Relaxed structures from a DFT study of these cases:
- Ru in place of one Mo atom 1.2 Å below the Si-terminated hexagonal MoSi2(10-11) surface
- Ru in place of one Mo atom 1.7 Å below the Si-terminated hexagonal MoSi2(10-11) surface
- Ru in place of one Mo atom 2.4 Å below the Si-terminated hexagonal MoSi2(10-11) surface
- Ru in place of one Mo atom 4.6 Å below the Si-terminated hexagonal MoSi2(10-11) surface

They can include metastable forms, forms that only their symmetry keeps from distorting, and reference structures, such as a clean host or a free molecule. Many lattices were held, and may come from another functional. Learned potentials proposed many of the starting structures, and made any amorphous part.

A slab (17 Mo, 1 Ru and 40 Si atoms), relaxed in rev-vdW-DF2 with the first 18 atoms held:
58
Lattice="8.0505 0 0 -2.6412 8.8361 0 0 0 23.8" pbc="T T F"
Si 4.406 2.539 5.5
Si 6.859 3.272 5.518
Si 3.085 6.957 5.5
Si 5.538 7.69 5.518
Si 1.932 0.578 6.096
Si 0.611 4.996 6.096
Mo 4.406 0.114 6.648
Si 6.879 0.835 6.639
Mo 3.085 4.532 6.648
Si 5.559 5.253 6.639
Mo 0.622 2.592 7.217
Mo -0.699 7.01 7.217
Si 3.085 2.107 7.795
Mo 5.548 2.862 7.786
Si 1.764 6.525 7.795
Mo 4.228 7.28 7.786
Si 0.632 0.189 8.338
Si -0.689 4.607 8.338
Si 5.499 0.476 8.89
Si 1.751 4.175 8.875
Si 4.181 4.898 8.893
Si 0.43 8.59 8.872
Si 7.312 2.183 9.495
Si 5.992 6.599 9.499
Si 4.215 2.446 10.039
Si 2.888 6.86 10.047
Mo 1.736 1.718 10.081
Mo 0.412 6.136 10.075
Mo 5.984 4.212 10.611
Mo 4.66 8.627 10.598
Mo 4.187 0.044 11.186
Si 0.403 3.711 11.207
Mo 2.868 4.463 11.202
Si -0.915 8.124 11.206
Si 5.963 1.785 11.736
Si 4.65 6.204 11.743
Si 0.343 1.336 12.299
Si -0.969 5.767 12.342
Si 2.857 2.101 12.359
Si 1.51 6.513 12.387
Si 4.625 3.838 13.038
Si 3.288 8.246 13.022
Mo -0.963 3.313 13.378
Mo -2.303 7.758 13.374
Si 1.489 4.078 13.502
Si 0.172 8.479 13.503
Mo 4.609 1.386 14.056
Mo 3.319 5.795 14.097
Ru 1.454 1.665 14.416
Mo 0.138 6.074 14.547
Si 7.124 0.965 14.754
Si 5.797 5.322 14.839
Si 3.226 3.325 15.166
Si 1.917 7.797 15.179
Si 0.182 3.555 15.733
Si 4.516 7.575 15.749
Si -1.174 8.064 15.717
Si 5.86 3.044 15.779

A slab (17 Mo, 1 Ru and 40 Si atoms), relaxed in rev-vdW-DF2 with the first 18 atoms held:
58
Lattice="8.0505 0 0 -2.6412 8.8361 0 0 0 23.8" pbc="T T F"
Si 4.406 2.539 5.5
Si 6.859 3.272 5.518
Si 3.085 6.957 5.5
Si 5.538 7.69 5.518
Si 1.932 0.578 6.096
Si 0.611 4.996 6.096
Mo 4.406 0.114 6.648
Si 6.879 0.835 6.639
Mo 3.085 4.532 6.648
Si 5.559 5.253 6.639
Mo 0.622 2.592 7.217
Mo -0.699 7.01 7.217
Si 3.085 2.107 7.795
Mo 5.548 2.862 7.786
Si 1.764 6.525 7.795
Mo 4.228 7.28 7.786
Si 0.632 0.189 8.338
Si -0.689 4.607 8.338
Si 5.499 0.478 8.894
Si 1.746 4.176 8.871
Si 4.177 4.895 8.892
Si 0.428 8.59 8.878
Si 7.313 2.184 9.5
Si 5.99 6.605 9.498
Si 4.208 2.442 10.044
Si 2.881 6.863 10.046
Mo 1.733 1.716 10.081
Mo 0.404 6.138 10.069
Mo 5.977 4.213 10.605
Mo 4.661 8.632 10.608
Mo 4.19 0.037 11.192
Si 0.396 3.707 11.216
Mo 2.854 4.457 11.174
Si -0.918 8.129 11.227
Si 5.97 1.783 11.74
Si 4.646 6.208 11.715
Si 0.353 1.35 12.347
Si -0.974 5.767 12.341
Si 2.819 2.101 12.39
Si 1.483 6.508 12.383
Si 4.615 3.845 12.992
Si 3.3 8.247 13.005
Mo -0.993 3.342 13.378
Mo -2.31 7.735 13.391
Si 1.504 4.078 13.53
Si 0.182 8.483 13.563
Ru 3.326 5.798 13.917
Mo 4.648 1.384 14.05
Mo 0.156 6.075 14.548
Mo 1.445 1.679 14.568
Si 7.101 0.939 14.775
Si 5.791 5.374 14.842
Si 3.313 3.346 15.163
Si 1.99 7.736 15.2
Si 0.136 3.65 15.745
Si 4.459 7.374 15.731
Si 5.834 3.105 15.77
Si -1.187 8.017 15.755

A slab (17 Mo, 1 Ru and 40 Si atoms), relaxed in rev-vdW-DF2 with the first 18 atoms held:
58
Lattice="8.0505 0 0 -2.6412 8.8361 0 0 0 23.8" pbc="T T F"
Si 4.406 2.539 5.5
Si 6.859 3.272 5.518
Si 3.085 6.957 5.5
Si 5.538 7.69 5.518
Si 1.932 0.578 6.096
Si 0.611 4.996 6.096
Mo 4.406 0.114 6.648
Si 6.879 0.835 6.639
Mo 3.085 4.532 6.648
Si 5.559 5.253 6.639
Mo 0.622 2.592 7.217
Mo -0.699 7.01 7.217
Si 3.085 2.107 7.795
Mo 5.548 2.862 7.786
Si 1.764 6.525 7.795
Mo 4.228 7.28 7.786
Si 0.632 0.189 8.338
Si -0.689 4.607 8.338
Si 5.498 0.476 8.894
Si 1.753 4.176 8.867
Si 4.177 4.895 8.894
Si 0.427 8.59 8.874
Si 7.309 2.181 9.498
Si 5.99 6.601 9.5
Si 4.207 2.439 10.042
Si 2.889 6.861 10.048
Mo 1.728 1.717 10.075
Mo 0.41 6.137 10.071
Mo 5.981 4.201 10.618
Mo 4.66 8.635 10.622
Mo 4.187 0.041 11.19
Si 0.408 3.716 11.18
Mo 2.853 4.461 11.184
Si -0.912 8.117 11.214
Si 5.965 1.784 11.744
Si 4.65 6.187 11.749
Si 0.377 1.337 12.324
Si -0.965 5.758 12.34
Si 2.837 2.109 12.378
Si 1.508 6.508 12.385
Si 4.671 3.842 13.01
Si 3.305 8.257 13.007
Ru -0.928 3.316 13.288
Mo -2.3 7.732 13.385
Si 1.519 4.067 13.523
Si 0.183 8.488 13.521
Mo 4.663 1.392 14.05
Mo 3.353 5.788 14.042
Mo 1.453 1.662 14.52
Mo 0.141 6.048 14.538
Si 7.126 0.841 14.808
Si 5.769 5.51 14.944
Si 3.275 3.373 15.162
Si 1.944 7.751 15.152
Si 5.873 3.112 15.604
Si 0.157 3.612 15.669
Si -1.157 8.005 15.744
Si 4.485 7.483 15.823

A slab (17 Mo, 1 Ru and 40 Si atoms), relaxed in rev-vdW-DF2 with the first 18 atoms held:
58
Lattice="8.0505 0 0 -2.6412 8.8361 0 0 0 23.8" pbc="T T F"
Si 4.406 2.539 5.5
Si 6.859 3.272 5.518
Si 3.085 6.957 5.5
Si 5.538 7.69 5.518
Si 1.932 0.578 6.096
Si 0.611 4.996 6.096
Mo 4.406 0.114 6.648
Si 6.879 0.835 6.639
Mo 3.085 4.532 6.648
Si 5.559 5.253 6.639
Mo 0.622 2.592 7.217
Mo -0.699 7.01 7.217
Si 3.085 2.107 7.795
Mo 5.548 2.862 7.786
Si 1.764 6.525 7.795
Mo 4.228 7.28 7.786
Si 0.632 0.189 8.338
Si -0.689 4.607 8.338
Si 5.506 0.479 8.887
Si 1.744 4.168 8.875
Si 4.206 4.9 8.879
Si 0.433 8.595 8.867
Si 7.317 2.187 9.495
Si 6.005 6.602 9.497
Si 4.225 2.439 10.033
Si 2.887 6.875 10.035
Mo 1.74 1.741 10.073
Mo 0.437 6.121 10.078
Mo 5.976 4.223 10.603
Mo 4.666 8.624 10.601
Ru 2.903 4.463 11.135
Mo 4.201 0.054 11.177
Si 0.432 3.739 11.191
Si -0.902 8.138 11.214
Si 5.983 1.798 11.734
Si 4.656 6.19 11.746
Si 0.372 1.36 12.315
Si -0.942 5.778 12.327
Si 2.825 2.109 12.366
Si 1.499 6.559 12.398
Si 4.662 3.863 12.992
Si 3.317 8.266 13.005
Mo -0.932 3.353 13.353
Mo -2.288 7.759 13.368
Si 0.189 8.504 13.537
Si 1.502 4.089 13.585
Mo 4.656 1.417 14.019
Mo 3.338 5.804 14.006
Mo 1.473 1.675 14.524
Mo 0.149 6.1 14.549
Si 7.125 0.946 14.77
Si 5.808 5.391 14.802
Si 3.307 3.371 15.136
Si 1.976 7.789 15.159
Si 5.864 3.097 15.705
Si 4.524 7.502 15.737
Si -1.164 8.053 15.741
Si 0.161 3.629 15.757
